Relaxed structures from a DFT study of interstitial O near the interface of amorphous HfO2 on amorphous InGaZnO4

They can include metastable forms and reference structures, such as a clean host or a free molecule. Learned potentials proposed many of the starting structures, and made any amorphous part.

A periodic cell (Ga20Hf40In20O161Zn20, charge +1, net moment 1 μB), relaxed in r2SCAN:
261
Lattice="11 0 0 0 11 0 0 0 26.3517" pbc="T T T"
O 7.826 1.033 0.07
O 6.009 8.395 0.127
In 1.701 9.311 0.227
O 4.345 5.704 0.45
O 5.154 0.081 0.46
Ga 0.852 4.34 0.724
O 3.405 8.261 0.684
In 9.482 2.179 0.878
O 10.355 5.596 0.898
Zn 5.21 2.015 0.998
O 0.2 7.961 1.124
Zn 6.969 7.525 1.612
O 7.604 9.768 1.552
O 7.164 5.448 1.703
In 4.818 9.562 1.818
In 1.867 1.046 1.893
In 9.683 9.573 1.86
O 0.731 10.297 1.85
O 0.751 2.852 1.993
O 1.822 5.367 2.002
Zn 7.247 0.596 2.062
O 3.642 2.154 2.196
In 3.622 6.598 2.223
O 6.606 2.427 2.349
Ga 8.977 5.522 2.254
O 8.784 7.467 2.309
Ga 0.641 6.779 2.482
O 9.241 0.872 2.639
O 9.214 3.674 2.648
O 5.342 7.75 2.799
O 3.193 10.45 2.833
Zn 2.923 3.772 2.894
Zn 6.166 4.211 2.865
O 1.973 7.827 3.156
O 5.834 10.865 3.393
O 4.496 4.865 3.465
Ga 1.61 9.622 3.573
Zn 4.22 0.946 3.706
O 10.452 5.943 3.656
Zn 8.136 2.451 3.821
In 0.098 3.86 3.787
O 10.33 9.311 3.932
O 1.236 0.629 4.089
O 7.676 5.994 4.525
In 9.127 7.619 4.519
In 10.207 0.401 4.581
O 1.986 3.985 4.603
In 5.794 7.174 4.751
Ga 6.852 10.38 4.812
O 6.795 3.255 5.039
O 3.674 6.791 4.954
O 7.293 8.653 4.998
O 8.187 0.673 5.213
O 10.208 2.642 5.194
O 3.757 1.752 5.396
O 2.071 9.438 5.443
In 3.665 4.77 5.544
Ga 7.288 4.805 5.875
Zn 5.465 2.153 6.047
In 2.037 0.644 6.077
Ga 2.995 7.995 6.107
O 5.998 0.097 6.302
O 5.657 5.582 6.315
O 9.926 7.55 6.48
O 10.988 10.781 6.495
O 4.765 8.449 6.694
Zn 0.403 8.834 6.739
Ga 10.658 3.074 6.926
Ga 7.785 0.973 7.059
O 0.106 4.784 7.412
O 8.384 4.871 7.361
O 1.839 7.453 7.418
Ga 4.897 10.132 7.404
O 1.024 1.949 7.61
O 3.312 4.497 7.584
Ga 9.783 6.105 7.558
O 6.505 2.225 7.705
Zn 5.585 6.954 7.703
O 3.189 10.757 7.696
O 9.226 2.168 7.759
Zn 1.772 5.619 8.057
O 8.528 10.605 8.053
In 10.449 0.435 8.453
O 7.268 7.209 8.619
O 0.623 9.563 8.82
In 7.849 3.459 8.913
O 5.854 10.356 8.952
Zn 2.082 2.301 9.134
Ga 4.255 4.521 9.246
In 7.741 9.103 9.163
Ga 2.399 10.012 9.219
O 4.577 6.441 9.27
O 10.289 6.687 9.301
Zn 5.567 1.43 9.374
O 3.981 2.661 9.524
O 3.68 8.899 9.918
O 6.145 4.46 9.967
Ga 10.963 8.319 10.031
O 2.451 5.408 10.083
O 2.186 0.473 10.264
O 7.218 1.954 10.302
O 10.108 0.959 10.44
O 9.097 3.963 10.538
In 6.405 6.56 10.511
Ga 3.196 7.146 10.491
O 9.366 9.048 10.605
Ga 9.69 5.686 10.749
Ga 5.133 9.832 10.695
O 1.398 2.751 10.933
O 1.448 7.894 11.039
O 6.618 8.738 10.987
O 5.102 0.601 11.182
In 8.327 0.605 11.385
Zn 0.688 0.636 11.529
In 3.454 1.774 11.537
Ga 1.772 4.417 11.58
O 8.236 6.425 11.581
Zn 6.803 3.289 11.718
O 0.058 5.213 11.873
O 4.59 6.804 11.899
O 3.59 3.892 12.039
In 9.94 3.191 12.379
In 8.623 8.465 12.551
O 4.561 9.42 12.564
O 0.439 10.013 12.607
O 3.257 9.575 12.747
Ga 4.481 5.223 12.837
O 8.076 2.159 12.886
Ga 1.099 8.344 12.928
O 6.195 4.51 13.082
O 8.107 10.489 13.076
O 0.044 1.654 13.217
O 10.43 7.505 13.29
O 2.917 1.067 13.437
O 1.401 4.084 13.522
O 2.041 6.798 13.496
Zn 5.531 7.988 13.546
Zn 7.793 5.717 13.588
O 7.289 7.558 13.809
O 9.451 4.593 13.914
Hf 0.23 5.751 14.086
Zn 10.634 10.824 14.082
Hf 1.695 2.344 14.383
O 4.242 5.573 14.647
Zn 2.881 10.443 14.573
Hf 7.688 0.969 14.694
O 1.702 8.83 14.942
O 5.915 2.296 15.085
O 4.613 8.273 15.201
O 9.31 0.014 15.425
Hf 5.582 4.241 15.388
Hf 2.926 7.133 15.357
O 0.978 0.284 15.635
O 7.264 5.209 15.556
O 8.735 2.421 15.755
O 3.195 2.794 15.79
O 1.624 5.592 15.843
O 10.176 6.054 15.837
O 6.418 10.87 15.811
O 0.479 2.812 15.88
Hf 9.053 4.396 16.161
O 3.862 10.661 16.199
Hf 4.727 1.375 16.532
Hf 10.311 1.322 16.713
Hf 5.637 9.193 16.741
Hf 1.04 9.592 16.878
O 7.306 8.115 16.989
O 2.213 7.785 17.216
O 10.588 8.166 17.239
O 5.373 4.307 17.333
Hf 1.852 3.395 17.414
Hf 0.487 6.34 17.45
O 10.772 4.272 17.58
O 4.871 7.43 17.808
O 8.194 4.725 17.926
O 10.415 10.592 17.874
O 5.888 1.506 18.106
Hf 6.584 6.193 18.144
Hf 8.855 8.757 18.199
O 9.309 1.988 18.348
O 3.469 2.318 18.267
O 2.221 10.215 18.308
O 1.017 1.864 18.364
O 2.015 5.148 18.555
O 5.079 9.893 18.626
O 7.888 10.444 18.67
Hf 3.444 8.493 19.035
Hf 5.189 3.261 19.199
O 7.974 7.201 19.235
Hf 9.732 3.832 19.302
O 10.496 6.067 19.316
Hf 2.512 0.828 19.632
Hf 9.533 0.451 19.684
O 5.696 5.367 19.693
O 1.568 7.78 19.744
Hf 6.232 0.23 19.833
O 9.87 8.857 20.022
O 6.79 2.568 20.219
O 4.501 1.282 20.377
Hf 1.304 5.766 20.395
O 8.527 4.813 20.521
O 0.414 0.189 20.572
O 2.912 9.958 20.617
O 0.381 3.988 20.655
O 4.18 7.614 20.681
O 9.591 2.251 20.804
O 4.092 3.839 20.802
Hf 9.18 6.71 20.915
O 8.022 0.208 21.022
Hf 0.682 9.138 21.075
O 2.2 1.983 21.32
O 5.921 9.902 21.495
Hf 4.599 5.731 21.61
Hf 7.52 3.559 21.795
O 0.079 6.979 21.773
Hf 0.318 2.226 21.867
O 7.847 7.817 21.903
O 2.476 5.92 21.998
Hf 4.061 2.334 22.317
O 6.439 5.207 22.282
Hf 4.095 9.22 22.267
Hf 7.83 9.77 22.448
O 2 8.681 22.603
O 10.03 9.545 22.578
O 3.965 0.222 22.838
O 6.095 2.431 22.891
O 8.872 5.569 22.866
O 5.021 7.381 23.109
O 4.084 4.288 23.219
O 8.649 2.866 23.334
O 0.56 0.804 23.443
O 0.351 3.392 23.507
Hf 1.469 6.952 23.469
Hf 7.19 6.698 23.574
O 8.469 0.073 24.051
O 7.198 8.729 24.153
O 3.202 2.111 24.283
Hf 9.637 4.406 24.382
Hf 10.357 10.409 24.392
O 3.889 9.262 24.52
O 6.076 0.279 24.551
Hf 7.223 1.994 24.613
O 0.034 6.012 24.608
O 2.897 6.339 24.719
Hf 4.077 0.239 24.864
O 5.835 5.816 24.893
O 0.563 8.614 24.893
Hf 1.156 2.061 24.992
Hf 3.967 4.344 25.186
O 8.442 6.319 25.275
Hf 4.531 7.414 25.328
O 5.524 3.034 25.715
O 8.203 3.584 25.687
Hf 7.228 10.012 25.802
O 10.748 0.806 25.919
O 10.719 3.342 25.929
Hf 10.111 7.263 25.891
O 9.263 9.236 25.929
O 2.228 3.68 26.011
O 2.339 0.385 26.111
Zn 6.846 4.867 26.252

A periodic cell (Ga20Hf40In20O161Zn20, charge +2), relaxed in r2SCAN:
261
Lattice="11 0 0 0 11 0 0 0 26.3517" pbc="T T T"
O 7.816 1.014 0.097
O 6.02 8.39 0.133
In 1.704 9.309 0.222
O 5.163 0.085 0.459
O 4.359 5.709 0.45
Ga 0.859 4.348 0.725
O 3.41 8.258 0.683
In 9.482 2.192 0.881
O 10.358 5.6 0.903
Zn 5.201 2.031 0.993
O 0.197 7.967 1.125
Zn 6.975 7.531 1.619
O 7.587 9.773 1.575
O 7.164 5.441 1.718
In 4.812 9.562 1.811
In 1.869 1.053 1.893
In 9.697 9.589 1.852
O 0.749 10.298 1.851
Zn 7.234 0.605 2.039
O 0.76 2.863 1.999
O 1.835 5.378 1.994
O 3.648 2.157 2.193
In 3.635 6.599 2.245
O 6.636 2.426 2.326
Ga 8.984 5.519 2.257
O 8.78 7.473 2.291
Ga 0.649 6.785 2.477
O 9.232 0.85 2.624
O 9.217 3.669 2.654
O 5.354 7.761 2.801
O 3.209 10.456 2.843
Zn 2.924 3.773 2.895
Zn 6.195 4.201 2.923
O 1.98 7.834 3.15
O 5.86 10.9 3.37
O 4.502 4.853 3.463
O 10.448 5.952 3.645
Ga 1.623 9.627 3.575
Zn 4.223 0.954 3.708
In 0.102 3.866 3.795
Zn 8.17 2.447 3.855
O 10.324 9.309 3.92
O 1.237 0.629 4.087
O 7.678 6.004 4.523
In 9.131 7.624 4.524
In 10.21 0.389 4.586
O 1.989 3.998 4.601
In 5.798 7.196 4.766
Ga 6.859 10.396 4.806
O 3.68 6.794 4.933
O 6.777 3.282 5.006
O 7.3 8.671 4.98
O 8.186 0.693 5.208
O 10.198 2.64 5.188
O 3.756 1.759 5.39
O 2.078 9.439 5.439
In 3.667 4.777 5.55
Ga 7.287 4.818 5.876
Zn 5.459 2.163 6.049
In 2.038 0.641 6.079
Ga 2.998 7.991 6.098
O 5.993 0.098 6.294
O 5.657 5.595 6.313
O 9.927 7.544 6.481
O 10.987 10.768 6.491
O 4.772 8.445 6.687
Zn 0.409 8.82 6.75
Ga 10.653 3.066 6.927
Ga 7.78 0.971 7.065
O 0.107 4.775 7.404
O 8.385 4.864 7.357
O 1.844 7.437 7.402
Ga 4.896 10.13 7.402
O 1.022 1.939 7.605
O 3.321 4.491 7.587
Ga 9.787 6.097 7.56
O 6.499 2.231 7.697
Zn 5.579 6.95 7.718
O 3.187 10.752 7.692
O 9.221 2.162 7.757
O 8.519 10.592 8.04
Zn 1.773 5.607 8.064
In 10.443 0.418 8.447
O 7.266 7.207 8.625
O 0.624 9.548 8.814
In 7.849 3.459 8.915
O 5.84 10.375 8.957
Zn 2.079 2.28 9.135
In 7.735 9.102 9.172
Ga 2.398 10.002 9.216
Ga 4.248 4.513 9.264
O 4.581 6.429 9.283
O 10.295 6.671 9.302
Zn 5.564 1.426 9.378
O 3.984 2.644 9.523
O 3.681 8.886 9.905
O 6.149 4.45 9.982
Ga 10.966 8.307 10.034
O 2.45 5.395 10.081
O 2.189 0.458 10.268
O 7.213 1.941 10.289
O 10.111 0.947 10.426
In 6.411 6.555 10.523
Ga 3.198 7.136 10.499
O 9.084 3.958 10.551
O 9.367 9.038 10.599
Ga 5.115 9.825 10.702
Ga 9.697 5.678 10.757
O 1.415 2.736 10.936
O 1.449 7.874 11.038
O 6.606 8.739 10.986
O 5.104 0.605 11.197
In 8.333 0.606 11.38
Zn 0.682 0.609 11.527
In 3.442 1.782 11.548
Ga 1.777 4.402 11.593
O 8.248 6.428 11.59
Zn 6.803 3.304 11.712
O 0.063 5.192 11.881
O 4.595 6.804 11.906
O 3.605 3.907 12.026
In 9.929 3.192 12.395
In 8.661 8.459 12.559
O 4.561 9.46 12.561
O 0.415 9.987 12.602
O 3.219 9.508 12.762
O 8.049 2.16 12.879
Ga 4.484 5.228 12.857
Ga 1.135 8.337 12.929
O 6.209 4.525 13.096
O 8.129 10.485 13.067
O 10.994 1.618 13.203
O 10.458 7.488 13.297
O 2.9 1.075 13.44
O 1.389 4.033 13.536
O 2.061 6.775 13.508
Zn 5.543 8.04 13.489
Zn 7.812 5.735 13.607
O 7.287 7.575 13.799
O 9.458 4.588 13.931
Hf 0.255 5.732 14.097
Zn 10.569 10.787 14.061
Hf 1.621 2.277 14.414
Zn 2.95 10.408 14.505
Hf 7.65 0.969 14.681
O 4.256 5.552 14.673
O 1.717 8.834 14.94
O 5.865 2.293 15.078
O 4.637 8.271 15.175
Hf 5.643 4.254 15.378
Hf 2.951 7.127 15.361
O 9.262 10.995 15.423
O 0.93 0.314 15.621
O 7.316 5.225 15.575
O 8.671 2.408 15.756
O 3.099 2.731 15.817
O 10.203 6.049 15.848
O 6.376 10.867 15.792
O 0.369 2.849 15.879
O 1.646 5.591 15.861
Hf 9.106 4.37 16.169
O 3.816 10.658 16.182
Hf 4.681 1.378 16.527
Hf 10.259 1.3 16.695
Hf 5.65 9.179 16.728
Hf 1.061 9.613 16.857
O 7.323 8.121 16.983
O 2.236 7.801 17.214
O 10.612 8.185 17.231
O 5.388 4.303 17.321
Hf 1.822 3.401 17.418
Hf 0.511 6.361 17.459
O 10.799 4.298 17.615
O 4.883 7.426 17.794
O 8.221 4.72 17.93
O 10.41 10.593 17.875
O 5.864 1.502 18.094
Hf 6.611 6.188 18.133
Hf 8.872 8.769 18.192
O 9.309 2.004 18.347
O 3.458 2.337 18.282
O 2.224 10.226 18.31
O 1.01 1.864 18.37
O 2.032 5.158 18.569
O 5.078 9.891 18.611
O 7.892 10.452 18.665
Hf 3.449 8.496 19.024
Hf 5.186 3.266 19.182
O 7.988 7.206 19.227
Hf 9.732 3.844 19.309
O 10.505 6.082 19.327
Hf 2.502 0.841 19.628
Hf 9.534 0.463 19.682
O 5.712 5.368 19.684
O 1.573 7.784 19.741
Hf 6.229 0.237 19.819
O 9.874 8.859 20.027
O 6.784 2.559 20.21
O 4.495 1.279 20.378
Hf 1.31 5.767 20.397
O 8.53 4.825 20.536
O 0.409 0.199 20.579
O 2.903 9.957 20.617
O 0.383 3.993 20.667
O 4.188 7.619 20.676
O 9.58 2.263 20.811
O 4.099 3.843 20.795
Hf 9.188 6.728 20.911
O 8.02 0.212 21.018
Hf 0.695 9.141 21.068
O 2.197 1.99 21.327
O 5.918 9.907 21.49
Hf 4.607 5.732 21.596
Hf 7.52 3.549 21.78
O 0.086 6.994 21.779
Hf 0.313 2.231 21.868
O 7.838 7.822 21.901
O 2.485 5.929 22.002
Hf 4.057 2.333 22.303
O 6.443 5.202 22.286
Hf 4.095 9.22 22.256
Hf 7.831 9.777 22.44
O 2.001 8.687 22.611
O 10.015 9.557 22.586
O 3.959 0.222 22.836
O 6.096 2.428 22.896
O 8.881 5.593 22.88
O 5.025 7.375 23.112
O 4.086 4.288 23.208
O 8.641 2.877 23.336
O 0.556 0.808 23.452
O 0.344 3.395 23.513
Hf 1.467 6.956 23.465
Hf 7.194 6.7 23.567
O 8.458 0.083 24.067
O 7.197 8.732 24.152
O 3.203 2.12 24.281
Hf 9.637 4.41 24.383
Hf 10.355 10.416 24.394
O 3.894 9.264 24.523
O 6.069 0.284 24.553
Hf 7.215 2.001 24.605
O 0.032 6.019 24.616
O 2.899 6.337 24.726
Hf 4.068 0.244 24.858
O 5.827 5.808 24.895
O 0.551 8.624 24.898
Hf 1.153 2.068 24.995
Hf 3.965 4.338 25.167
O 8.429 6.316 25.291
Hf 4.525 7.416 25.32
O 5.527 3.037 25.712
O 8.203 3.572 25.699
Hf 7.219 10.01 25.787
O 10.74 0.818 25.93
O 10.722 3.353 25.934
Hf 10.103 7.264 25.897
O 9.252 9.245 25.95
O 2.232 3.682 26.012
O 2.338 0.388 26.11
Zn 6.847 4.871 26.26

A periodic cell (Ga20Hf40In20O161Zn20), relaxed in r2SCAN:
261
Lattice="11 0 0 0 11 0 0 0 26.3517" pbc="T T T"
O 7.831 1.044 0.07
O 6.016 8.399 0.124
In 1.705 9.316 0.23
O 4.352 5.71 0.45
O 5.159 0.084 0.461
Ga 0.85 4.346 0.723
O 3.41 8.265 0.683
In 9.486 2.182 0.883
O 10.355 5.601 0.901
Zn 5.216 2.021 0.997
O 0.199 7.966 1.124
O 7.603 9.776 1.55
Zn 6.968 7.519 1.607
O 7.163 5.442 1.706
In 4.822 9.565 1.82
O 0.73 10.301 1.848
In 1.864 1.049 1.897
In 9.681 9.578 1.86
O 0.747 2.855 1.991
O 1.825 5.372 1.994
Zn 7.248 0.599 2.071
O 3.643 2.154 2.191
In 3.625 6.601 2.227
O 6.611 2.426 2.347
Ga 8.975 5.523 2.256
O 8.781 7.469 2.304
Ga 0.64 6.779 2.477
O 9.244 0.87 2.642
O 9.212 3.673 2.65
O 5.347 7.753 2.796
O 3.19 10.452 2.827
Zn 2.925 3.773 2.888
Zn 6.176 4.207 2.892
O 1.971 7.831 3.147
O 5.831 10.865 3.399
O 4.494 4.864 3.46
Ga 1.608 9.624 3.575
Zn 4.216 0.946 3.707
O 10.451 5.942 3.652
Zn 8.14 2.446 3.836
In 0.094 3.857 3.792
O 10.329 9.309 3.926
O 1.23 0.628 4.091
O 7.678 5.991 4.517
In 9.127 7.618 4.519
In 10.2 0.394 4.591
O 1.984 3.993 4.589
In 5.794 7.184 4.755
Ga 6.838 10.383 4.828
O 3.674 6.8 4.936
O 6.776 3.263 5.024
O 7.295 8.657 4.987
O 8.175 0.676 5.218
O 10.197 2.636 5.193
O 3.749 1.749 5.391
O 2.075 9.438 5.436
In 3.66 4.781 5.54
Ga 7.283 4.805 5.871
In 2.034 0.634 6.085
Zn 5.447 2.152 6.064
Ga 2.999 7.996 6.105
O 5.984 0.086 6.321
O 5.657 5.595 6.301
O 9.923 7.537 6.472
O 10.98 10.763 6.493
O 4.769 8.448 6.689
Zn 0.402 8.816 6.756
Ga 10.647 3.061 6.932
Ga 7.767 0.966 7.074
O 0.097 4.775 7.395
O 8.375 4.865 7.357
O 1.831 7.431 7.39
Ga 4.89 10.119 7.444
O 1.015 1.937 7.608
O 3.31 4.485 7.563
Ga 9.775 6.097 7.56
O 6.495 2.232 7.7
Zn 5.592 6.952 7.708
O 3.173 10.739 7.695
O 9.216 2.157 7.758
O 8.508 10.585 8.048
Zn 1.767 5.601 8.061
In 10.433 0.41 8.452
O 7.264 7.214 8.634
O 0.613 9.544 8.817
In 7.84 3.458 8.919
O 5.824 10.36 8.994
Zn 2.063 2.276 9.152
O 4.571 6.415 9.241
In 7.689 9.12 9.203
Ga 2.391 9.992 9.231
Ga 4.233 4.508 9.252
O 10.284 6.671 9.293
Zn 5.549 1.413 9.392
O 3.964 2.653 9.517
O 3.684 8.875 9.877
O 6.147 4.45 9.983
Ga 10.95 8.305 10.042
O 2.444 5.373 10.057
O 2.17 0.463 10.26
O 7.218 1.946 10.286
O 10.103 0.939 10.429
O 9.112 3.953 10.529
In 6.394 6.558 10.53
Ga 3.203 7.124 10.474
O 9.35 9.032 10.6
Ga 9.697 5.677 10.751
Ga 5.063 9.823 10.813
O 1.377 2.735 10.945
O 1.448 7.84 10.995
O 6.587 8.733 11.008
O 5.092 0.627 11.194
In 8.32 0.605 11.379
Zn 0.673 0.599 11.534
In 3.436 1.77 11.564
Ga 1.774 4.399 11.589
O 8.247 6.415 11.588
Zn 6.785 3.291 11.71
O 4.581 6.73 11.85
O 0.067 5.202 11.873
O 3.586 3.897 12.027
In 9.94 3.195 12.387
In 8.686 8.451 12.575
O 4.472 9.352 12.558
O 0.379 9.968 12.574
O 3.021 9.52 12.715
O 8.049 2.164 12.875
Ga 4.47 5.21 12.863
Ga 1.284 8.379 12.887
O 6.203 4.51 13.102
O 8.105 10.482 13.062
O 10.98 1.609 13.215
O 10.515 7.514 13.272
O 2.927 1.161 13.477
O 1.367 4.037 13.541
O 2.09 6.75 13.505
Zn 5.53 8.068 13.48
Zn 7.809 5.738 13.599
O 7.28 7.577 13.793
O 9.468 4.595 13.925
Hf 0.262 5.773 14.077
Zn 10.585 10.756 14.062
Hf 1.598 2.285 14.422
Zn 3.034 10.409 14.433
Hf 7.636 0.957 14.662
O 4.269 5.537 14.683
O 1.716 8.811 14.973
O 5.842 2.287 15.076
O 4.656 8.244 15.223
Hf 5.673 4.254 15.373
Hf 2.958 7.128 15.36
O 9.246 10.973 15.403
O 0.909 0.32 15.626
O 7.35 5.211 15.569
O 8.648 2.394 15.742
O 10.217 6.055 15.846
O 6.375 10.863 15.788
O 3.06 2.728 15.851
O 0.32 2.853 15.901
O 1.658 5.598 15.874
Hf 9.149 4.353 16.156
O 3.805 10.659 16.165
Hf 4.657 1.379 16.522
Hf 10.231 1.276 16.668
Hf 5.664 9.18 16.733
Hf 1.097 9.618 16.845
O 7.344 8.128 16.979
O 2.268 7.801 17.238
O 10.635 8.197 17.231
O 5.409 4.31 17.322
Hf 1.809 3.401 17.437
Hf 0.529 6.373 17.457
O 10.82 4.324 17.632
O 4.922 7.428 17.839
O 8.251 4.715 17.917
O 10.414 10.594 17.873
O 5.857 1.504 18.087
Hf 6.622 6.187 18.137
Hf 8.89 8.774 18.187
O 9.316 2.012 18.332
O 3.462 2.344 18.297
O 2.238 10.239 18.317
O 1.015 1.878 18.417
O 2.049 5.163 18.583
O 5.084 9.902 18.616
O 7.902 10.457 18.656
Hf 3.466 8.503 19.03
Hf 5.193 3.269 19.179
O 8.003 7.21 19.224
Hf 9.737 3.849 19.301
O 10.516 6.1 19.333
Hf 2.513 0.846 19.637
Hf 9.55 0.471 19.671
O 5.729 5.364 19.689
Hf 6.237 0.244 19.811
O 1.585 7.793 19.752
O 9.885 8.868 20.025
O 6.799 2.564 20.199
O 4.509 1.286 20.386
Hf 1.317 5.777 20.399
O 8.537 4.83 20.531
O 0.418 0.201 20.586
O 2.916 9.962 20.626
O 0.384 4.008 20.678
O 4.196 7.621 20.684
O 9.594 2.265 20.798
O 4.116 3.847 20.803
Hf 9.196 6.732 20.913
O 8.034 0.213 21.007
Hf 0.703 9.148 21.072
O 2.207 1.999 21.335
O 5.928 9.917 21.49
Hf 4.615 5.737 21.604
Hf 7.52 3.558 21.776
O 0.092 7.003 21.785
Hf 0.321 2.241 21.865
O 7.845 7.83 21.895
O 2.491 5.933 22.004
Hf 4.069 2.34 22.314
O 6.452 5.212 22.285
Hf 4.106 9.228 22.263
Hf 7.837 9.783 22.436
O 2.011 8.694 22.614
O 10.029 9.555 22.584
O 3.97 0.229 22.842
O 6.105 2.434 22.886
O 8.889 5.602 22.874
O 5.032 7.389 23.111
O 4.095 4.294 23.22
O 8.657 2.883 23.319
O 0.561 0.815 23.447
O 0.355 3.401 23.512
Hf 1.477 6.964 23.468
Hf 7.199 6.711 23.572
O 8.472 0.095 24.047
O 7.21 8.745 24.15
O 3.207 2.12 24.287
Hf 9.641 4.42 24.376
Hf 10.359 10.419 24.39
O 3.9 9.269 24.523
O 6.079 0.293 24.554
Hf 7.237 2.001 24.604
O 0.044 6.02 24.616
O 2.904 6.343 24.722
Hf 4.08 0.247 24.865
O 5.844 5.824 24.892
O 0.566 8.625 24.896
Hf 1.158 2.069 24.993
Hf 3.969 4.35 25.184
O 8.444 6.332 25.281
Hf 4.537 7.419 25.326
O 5.529 3.044 25.717
O 8.204 3.594 25.672
Hf 7.229 10.023 25.802
O 10.751 0.816 25.924
O 10.717 3.35 25.93
Hf 10.113 7.272 25.891
O 9.265 9.249 25.929
O 2.228 3.688 26.012
O 2.341 0.39 26.111
Zn 6.837 4.862 26.255
